Relaxed point defects in Ba2CaMoO6 (Fm-3m)

Each is one defect in a periodic cell, named by the atoms that it adds and removes. Nearby atoms may have rearranged, and its site needn't be the most stable one. Unless it was free, the lattice is the bulk crystal's, which may come from another functional.

Mo in place of one O atom (Ba12Ca6Mo7O35, charge -1, atomic moments summing to 1 μB), loosely relaxed in r2SCAN:
60
Lattice="8.3906 4.1953 -4.1953 4.1953 -8.3906 -4.1953 -4.1953 -4.1953 -8.3906" pbc="T T T"
Ba 6.277 -6.247 -14.702
O 1.931 -8.255 -12.765
O 8.223 -6.446 -12.731
O 6.215 -4.146 -12.698
O 4.351 -2.144 -12.688
Ca 4.165 -8.415 -12.578
Ca 8.432 -4.252 -12.588
Mo 4.257 -4.191 -12.571
O 4.26 -6.112 -12.522
O 6.421 -8.505 -12.4
O 0.096 -8.231 -10.735
O 4.342 -4.03 -10.672
Ba 6.292 -6.266 -10.502
Ba 2.111 -10.485 -10.408
Ba 2.042 -6.184 -10.436
O -0.069 -4.248 -10.362
Ba 2.055 -2.182 -10.427
O 4 -8.406 -10.332
O 8.294 -4.249 -10.253
O 4.095 -0.126 -10.233
Ba 6.264 -2.064 -9.82
O 4.129 -6.436 -8.536
O 10.348 -4.166 -8.504
O 1.954 -4.117 -8.468
Mo 4.163 -8.326 -8.44
O 0.139 -6.24 -8.36
Mo -1.915 -6.116 -8.369
Mo -0.254 -4.262 -8.409
Ca 4.16 -4.189 -8.366
O -0.403 -2.302 -8.413
O 6.117 0.131 -8.37
O 2.27 -8.461 -8.271
O 8.44 -6.107 -8.271
Mo 8.447 -4.22 -8.348
O 8.408 -2.27 -8.328
Mo 4.13 0.05 -8.329
O 6.505 -4.214 -8.206
O 4.27 -1.905 -8.118
O 4.289 -8.27 -6.529
O 0.008 -4.18 -6.459
O 4.29 0.279 -6.452
Ba 2.003 -6.222 -6.358
O 8.587 -4.155 -6.436
Ba 2.019 -2.225 -6.449
Ba 6.284 -6.271 -6.343
Ba 6.409 2.105 -6.255
Ba 6.326 -2.029 -6.182
O 4.113 -4.418 -6.127
O 8.363 0.005 -6.102
O 4.139 -2.265 -4.45
O 1.907 0.086 -4.381
Ca 4.189 -8.325 -4.179
O 2.297 -4.29 -4.183
Ca 0.01 -4.175 -4.198
Mo 4.257 -4.217 -4.242
O 0.039 -1.895 -4.239
Ca 4.224 0.034 -4.232
O 6.494 0.045 -4.115
O 4.372 -6.117 -4.047
Ba 2.151 -2.026 -2.75

Mo in place of one Ba atom (Ba11Ca6Mo7O36, charge +4), loosely relaxed in r2SCAN:
60
Lattice="8.3906 4.1953 -4.1953 4.1953 -8.3906 -4.1953 -4.1953 -4.1953 -8.3906" pbc="T T T"
Ba 6.262 -6.29 -14.758
O 1.875 -8.182 -12.638
O 4.333 -6.121 -12.633
Ca 8.377 -4.318 -12.643
Mo 4.206 -4.19 -12.617
O 6.124 -4.082 -12.64
O 4.123 -2.283 -12.593
Ca 4.137 -8.383 -12.536
O 8.074 -6.581 -12.542
O 3.231 -10.384 -11.55
O -0.115 -8.427 -10.713
Ba 2.126 -6.286 -10.69
O 4.221 -4.236 -10.686
Ba 2.096 -2.136 -10.657
Ba 6.322 -6.112 -10.528
Ba 6.272 -2.154 -10.523
O 8.4 -4.171 -10.333
O 3.983 -0.064 -10.269
O 4.276 -8.265 -10.219
O -0.017 -3.921 -10.22
O 6.325 0.832 -9.195
O 2.19 -8.903 -8.943
O 0.41 -6.223 -8.583
O 8.493 -6.146 -8.477
O -1.804 -4.502 -8.457
Mo 4.359 -8.11 -8.373
Mo 0.06 -4.481 -8.403
O 6.464 -4.402 -8.374
Mo 8.375 -4.246 -8.383
Ca 4.174 -4.07 -8.401
O 10.301 -4.119 -8.399
O 1.814 -3.744 -8.425
O 4.663 -1.791 -8.433
Ca 8.406 -0.147 -8.397
Mo 3.916 -0.045 -8.423
O 3.872 -6.412 -8.277
Ca -4.113 -4.18 -8.333
O 8.218 -2.341 -8.324
O 2.179 -0.424 -8.24
O 3.9 -8.633 -6.695
O 4.406 -0.03 -6.567
O 0.104 -4.386 -6.542
O 8.415 -4.345 -6.437
Ba 2.284 -2.276 -6.226
Ba 6.285 -2.144 -6.244
O 8.314 0.046 -6.155
Ba 6.207 2.039 -6.164
Ba 2.088 -6.317 -6.103
Ba 6.371 -6.145 -6.136
O 4.172 -4.126 -6.137
Mo -1.277 -1.927 -5.623
O 0.206 -2.008 -4.555
O 4.255 -6.109 -4.355
O 2.229 -4.309 -4.236
Mo 4.213 -4.242 -4.168
O 6.483 -0.098 -4.174
Ca 4.218 -0.015 -4.191
O 4.016 -2.257 -4.131
O 1.918 0.308 -4.014
Ba 2.079 -2.25 -2.141

Mo in place of one Ba atom (Ba11Ca6Mo7O36, charge +3, atomic moments summing to 0.9 μB), loosely relaxed in r2SCAN:
60
Lattice="8.3906 4.1953 -4.1953 4.1953 -8.3906 -4.1953 -4.1953 -4.1953 -8.3906" pbc="T T T"
Ba 6.244 -6.288 -14.774
O 4.329 -6.132 -12.653
O 1.877 -8.207 -12.623
Ca 8.359 -4.326 -12.645
Mo 4.197 -4.204 -12.624
O 6.105 -4.075 -12.64
O 4.099 -2.292 -12.581
Ca 4.134 -8.424 -12.545
O 8.018 -6.583 -12.522
O -0.139 -8.477 -10.718
Ba 2.158 -6.321 -10.651
O 4.205 -4.251 -10.687
Ba 2.091 -2.143 -10.659
Ba 6.284 -6.158 -10.475
Ba 6.261 -2.163 -10.529
O 4.275 -8.241 -10.26
O 8.404 -4.143 -10.336
O 4.041 -0.05 -10.272
O -0.026 -3.854 -10.21
Mo 2.965 -10.19 -9.776
O 6.354 0.983 -9.044
O 2.175 -8.743 -8.868
O 0.33 -6.22 -8.679
O 8.507 -6.133 -8.498
O -1.833 -4.488 -8.475
Mo 4.327 -8.19 -8.365
Mo 0.028 -4.48 -8.407
O 6.465 -4.377 -8.393
Ca -4.125 -4.184 -8.355
Mo 8.376 -4.233 -8.393
Ca 4.167 -4.095 -8.399
O 10.302 -4.095 -8.39
O 1.804 -3.781 -8.399
O 4.674 -1.791 -8.433
Ca 8.39 -0.12 -8.43
Mo 3.924 -0.039 -8.433
O 3.957 -6.407 -8.256
O 8.215 -2.332 -8.296
O 2.189 -0.451 -8.299
O -0.823 -2.03 -7.3
O 3.934 -8.656 -6.638
O 0.071 -4.528 -6.553
O 4.376 -0.042 -6.562
O 8.405 -4.359 -6.447
Ba 2.114 -6.328 -6.16
Ba 6.331 -6.17 -6.206
Ba 2.287 -2.249 -6.227
Ba 6.284 -2.153 -6.237
O 8.309 0.044 -6.162
Ba 6.206 2.033 -6.19
O 4.186 -4.096 -6.136
O 0.307 -2.007 -4.521
O 4.256 -6.118 -4.391
O 2.231 -4.33 -4.26
Mo 4.209 -4.253 -4.17
O 6.474 -0.115 -4.178
Ca 4.2 -0.014 -4.174
O 4.027 -2.269 -4.104
O 1.939 0.317 -4.049
Ba 2.065 -2.242 -2.163

Mo in place of one Ca atom (Ba12Ca5Mo7O36, charge +4), relaxed in r2SCAN:
60
Lattice="8.3906 4.1953 -4.1953 4.1953 -8.3906 -4.1953 -4.1953 -4.1953 -8.3906" pbc="T T T"
Ba 6.365 -6.348 -14.753
Ca 4.196 -8.466 -12.658
O 6.497 -8.428 -12.668
O 8.348 -6.52 -12.663
O 1.894 -8.477 -12.62
O 4.157 -6.145 -12.581
Mo 4.185 -4.329 -12.583
O 6.059 -4.125 -12.564
O 4.188 -1.936 -12.577
Mo 4.195 0 -12.583
O 0.042 -8.471 -10.713
O 4.188 -4.145 -10.69
Ba 2.169 -2.033 -10.552
O 4.188 0.001 -10.636
Ba 2.024 -10.56 -10.54
Ba 2.077 -6.294 -10.465
Ba 6.317 -6.267 -10.488
Ba 6.24 -2.034 -10.549
O 4.236 -8.384 -10.339
O 8.51 -4.2 -10.282
O -0.12 -4.215 -10.249
Mo 4.205 -8.389 -8.524
O 6.06 -0.02 -8.461
Ca 0.001 -8.391 -8.391
O -0.121 -6.087 -8.394
O 8.51 -6.057 -8.409
O -2.269 -4.199 -8.376
Mo 0.097 -4.21 -8.374
O 1.908 -4.214 -8.376
Ca 4.198 -4.198 -8.391
O 6.488 -4.181 -8.406
Mo 8.302 -4.18 -8.403
O 10.651 -4.185 -8.393
O -0.118 -2.337 -8.373
O 8.506 -2.301 -8.382
O 4.188 -1.897 -8.44
O 2.332 -8.368 -8.32
O 4.207 -6.498 -8.335
Mo 4.186 -0.002 -8.264
O -0.113 -4.19 -6.497
O 8.508 -4.179 -6.528
O 4.156 -0.009 -6.444
Ba 2.087 -2.125 -6.291
Ba 6.308 -2.101 -6.32
Ba 2.153 -6.357 -6.225
Ba 6.224 -6.358 -6.227
Ba 6.363 2.168 -6.239
O 4.198 -8.386 -6.126
O 4.204 -4.248 -6.09
O 8.349 0.089 -6.061
O 4.197 -6.442 -4.192
O 2.33 -4.263 -4.214
Ca 0 -4.192 -4.191
Mo 4.205 -4.071 -4.194
O 4.237 -2.251 -4.201
O 6.497 0.081 -4.156
O 0.04 -1.867 -4.107
O 1.894 0.033 -4.109
Ca 4.195 0.071 -4.122
Ba 2.027 -2.045 -2.026

Mo in place of one Ca atom (Ba12Ca5Mo7O36, charge +5, atomic moments summing to 0.8 μB), loosely relaxed in r2SCAN:
60
Lattice="8.3906 4.1953 -4.1953 4.1953 -8.3906 -4.1953 -4.1953 -4.1953 -8.3906" pbc="T T T"
Ba 6.354 -6.306 -14.722
Ca 4.195 -8.47 -12.663
O 6.499 -8.422 -12.677
O 8.357 -6.52 -12.663
O 1.89 -8.487 -12.615
O 4.16 -6.151 -12.581
Mo 4.182 -4.339 -12.581
O 6.057 -4.116 -12.567
O 4.187 -1.924 -12.581
O 0.033 -8.471 -10.714
O 4.188 -4.138 -10.694
O 4.188 0.001 -10.654
Ba 2.037 -10.533 -10.502
Ba 2.079 -6.299 -10.463
Ba 6.313 -6.268 -10.492
Ba 6.261 -2.05 -10.533
Ba 2.159 -2.046 -10.537
O 4.233 -8.385 -10.344
O 8.519 -4.196 -10.276
O -0.13 -4.212 -10.245
Mo 4.207 -8.387 -8.533
O 6.058 -0.017 -8.471
Ca 0 -8.388 -8.387
O -0.127 -6.082 -8.39
O 8.523 -6.052 -8.406
Mo -4.187 -4.202 -8.394
O -2.269 -4.199 -8.377
Mo 0.107 -4.207 -8.375
O 1.914 -4.211 -8.377
Ca 4.197 -4.197 -8.389
O 6.481 -4.183 -8.404
Mo 8.288 -4.181 -8.4
O 10.658 -4.184 -8.392
O -0.126 -2.339 -8.372
O 8.515 -2.306 -8.385
O 4.188 -1.892 -8.447
O 2.333 -8.373 -8.312
O 4.205 -6.501 -8.329
Mo 4.182 -0.004 -8.251
O -0.12 -4.193 -6.5
O 8.518 -4.179 -6.531
O 4.16 -0.007 -6.437
Ba 2.083 -2.123 -6.286
Ba 6.308 -2.093 -6.317
Ba 6.35 2.137 -6.281
Ba 2.133 -6.34 -6.244
Ba 6.233 -6.345 -6.24
O 4.196 -8.39 -6.116
O 4.203 -4.254 -6.085
O 8.357 0.085 -6.062
O 4.194 -6.462 -4.192
O 2.332 -4.274 -4.21
Ca 0 -4.196 -4.195
Mo 4.207 -4.057 -4.196
O 4.233 -2.243 -4.199
O 6.5 0.09 -4.162
O 0.032 -1.869 -4.11
O 1.89 0.029 -4.1
Ca 4.195 0.078 -4.116
Ba 2.041 -2.083 -2.055
